Relaxed crystal structures

Ba(BF4)2 (C2/m), relaxed in HSE06:
{"group": "C2/m", "cell": {"a": 12.659, "b": 5.067, "c": 4.876, "beta": 112.91}, "sites": [["Ba", "2a", 0, 0, 0], ["B", "4i", 0.3483, 0, 0.297], ["F", "4i", 0.23, 0, 0.1503], ["F", "4i", 0.4001, 0, 0.0868], ["F", "8j", 0.1155, 0.2739, 0.5278]]}

CsBaF3 (R3c), relaxed in HSE06:
{"group": "R3c", "cell": {"a": 7.098, "c": 17.378}, "sites": [["Ba", "6a", 0, 0, 0], ["Cs", "6a", 0, 0, 0.2652], ["F", "18b", 0.4261, 0.0169, 0.2405]]}

K4BaF6 (C2/m), relaxed in HSE06:
{"group": "C2/m", "cell": {"a": 6.872, "b": 11.466, "c": 6.636, "beta": 111.89}, "sites": [["Ba", "2a", 0, 0, 0], ["K", "4g", 0, 0.3442, 0], ["K", "4h", 0, 0.1793, 0.5], ["F", "4i", 0.7814, 0, 0.2336], ["F", "8j", 0.2208, 0.1736, 0.225]]}
